Relaxed point defects in HgCd4Te5 (I-4)

Each is one defect in a periodic cell, named by the atoms that it adds and removes. Nearby atoms may have rearranged, and its site needn't be the most stable one. Unless it was free, the lattice is the bulk crystal's, which may come from another functional.

One Cd vacancy (Cd23Hg6Te30), relaxed in r2SCAN+rVV10:
59
Lattice="0 -10.3063 0 10.3063 -10.3063 0 0 -20.6127 19.5583" pbc="T T T"
Cd 8.315 -14.49 0.115
Cd 6.106 -8.206 0.09
Te 3.878 -7.126 1.406
Te 0.221 -5.264 1.435
Te 8.259 -19.582 1.588
Te 6.169 -13.416 1.618
Te 2.04 -11.341 1.605
Cd 9.313 -17.437 3.123
Hg 5.101 -15.626 3.105
Cd 0.986 -13.494 3.135
Cd 3.13 -9.206 3.124
Cd 7.215 -11.332 3.211
Te 9.286 -22.697 4.837
Te 7.22 -16.489 4.813
Te 3.101 -14.429 4.821
Te 5.14 -10.281 4.836
Te 1.037 -8.231 4.82
Hg 0.023 -10.301 6.443
Cd 8.228 -24.741 6.479
Cd 6.203 -18.539 6.471
Cd 2.066 -16.476 6.46
Cd 4.11 -12.365 6.454
Te 10.301 -25.772 8.128
Te 6.175 -23.69 8.126
Te 8.255 -19.589 8.125
Te 4.126 -17.517 8.123
Te 2.067 -11.337 8.137
Cd 9.285 -27.84 9.779
Hg 5.143 -25.756 9.785
Cd 7.216 -21.639 9.783
Cd 3.1 -19.575 9.781
Cd 1.023 -13.401 9.773
Te 7.22 -26.8 11.423
Te 3.079 -24.727 11.438
Te 9.269 -22.685 11.432
Te 5.162 -20.6 11.437
Te 1.04 -18.556 11.434
Cd 6.188 -28.842 13.102
Cd 8.248 -24.752 13.097
Cd 4.12 -22.659 13.086
Hg 0.013 -20.635 13.101
Cd 2.077 -16.502 13.104
Te 8.267 -29.869 14.732
Te 4.14 -27.808 14.742
Te 0.01 -25.767 14.726
Te 6.17 -23.72 14.719
Te 2.074 -21.64 14.756
Cd 7.207 -31.947 16.343
Cd 3.005 -29.822 16.415
Cd 9.367 -27.861 16.433
Cd 1.12 -23.745 16.417
Hg 5.038 -25.665 16.485
Te 9.272 -33.004 17.955
Te 5.131 -30.924 17.957
Te 7.214 -26.798 17.955
Te 1.158 -28.602 18.132
Te 2.95 -24.961 18.153
Hg 0.075 -20.518 19.379
Cd 4.063 -33.065 19.487
